Relaxed point defects in CaAl20Mg2 (P4/nmm)

Each is one defect in a periodic cell, named by the atoms that it adds and removes. Nearby atoms may have rearranged, and its site needn't be the most stable one. Unless it was free, the lattice is the bulk crystal's, which may come from another functional.

One interstitial H atom (Al80Ca4HMg8), relaxed in r2SCAN with the lattice free:
93
Lattice="-4.0589 -4.0589 0 -8.1178 0 0 20.2946 0.0002 -48.2977" pbc="T T T"
Al 10.149 -4.057 -46.33
Al 14.209 -4.057 -46.33
Al 12.179 -2.027 -46.324
Al 16.238 -2.028 -46.324
Al 8.12 -4.057 -44.36
Al 12.179 -4.057 -44.361
Al 10.149 -2.027 -44.359
Al 14.208 -2.027 -44.359
Al 6.09 -4.057 -42.398
Al 10.15 -4.057 -42.398
Al 8.12 -2.028 -42.393
Al 12.179 -2.027 -42.393
Al 10.149 -2.027 -40.45
Al 14.208 -2.027 -40.45
Al 8.12 -4.057 -40.449
Al 12.179 -4.057 -40.45
Al 6.09 -4.057 -38.481
Al 10.15 -4.057 -38.481
Al 8.12 -2.026 -38.474
Al 12.179 -2.029 -38.474
Al 4.061 -4.057 -36.488
Al 8.12 -4.057 -36.491
Al 6.091 -2.028 -36.489
Al 10.149 -2.028 -36.489
Al 6.086 -4.057 -34.413
Al 10.154 -4.057 -34.413
Mg 8.12 -2.029 -34.408
Mg 12.179 -2.026 -34.408
Al 4.061 -4.057 -32.343
Al 8.12 -4.057 -32.345
Al 6.091 -2.028 -32.344
Al 10.149 -2.028 -32.344
Al 2.041 -4.057 -30.28
Al 6.081 -4.057 -30.28
Mg 4.061 -2.008 -30.253
Mg 8.12 -2.047 -30.253
Al 4.061 -4.057 -28.201
Al 2.032 -2.028 -28.158
Al 6.091 -2.028 -28.158
Al 0.002 -4.057 -28.12
Al 2.134 -4.057 -26.401
Al 5.988 -4.057 -26.401
Ca 8.12 -2.151 -25.366
Ca 4.061 -1.904 -25.366
H 0.002 -4.057 -24.156
Ca -1.904 -4.057 -22.946
Ca 1.908 -4.057 -22.946
Al 4.061 -2.13 -21.912
Al 0.002 -1.925 -21.912
Al 0.002 -4.057 -20.193
Al 2.032 -2.028 -20.154
Al 6.091 -2.028 -20.154
Al 4.061 -4.057 -20.111
Mg -2.008 -4.057 -18.059
Mg 2.013 -4.057 -18.059
Al 0.002 -2.018 -18.032
Al 4.061 -2.037 -18.032
Al -4.057 -4.057 -15.969
Al 0.002 -4.057 -15.967
Al -2.027 -2.028 -15.968
Al 2.032 -2.028 -15.968
Mg -6.088 -4.057 -13.904
Mg -2.026 -4.057 -13.904
Al -4.057 -2.032 -13.899
Al 0.002 -2.023 -13.899
Al -4.057 -4.057 -11.824
Al 0.002 -4.057 -11.821
Al -2.027 -2.028 -11.823
Al 2.032 -2.028 -11.823
Al -6.085 -4.057 -9.838
Al -2.029 -4.057 -9.838
Al -4.057 -2.028 -9.831
Al 0.002 -2.027 -9.831
Al -8.116 -4.057 -7.863
Al -4.057 -4.057 -7.862
Al -6.086 -2.028 -7.862
Al -2.027 -2.028 -7.862
Al -6.087 -4.057 -5.92
Al -2.027 -4.057 -5.92
Al -4.057 -2.028 -5.915
Al 0.002 -2.027 -5.915
Al -8.116 -4.057 -3.952
Al -4.057 -4.057 -3.952
Al -6.086 -2.028 -3.953
Al -2.027 -2.028 -3.953
Al -10.145 -4.057 -1.988
Al -6.086 -4.057 -1.988
Al -8.116 -2.028 -1.982
Al -4.057 -2.027 -1.982
Al -8.116 -4.057 -0.006
Al -4.057 -4.057 -0.009
Al -6.086 -2.028 -0.007
Al -2.027 -2.028 -0.007
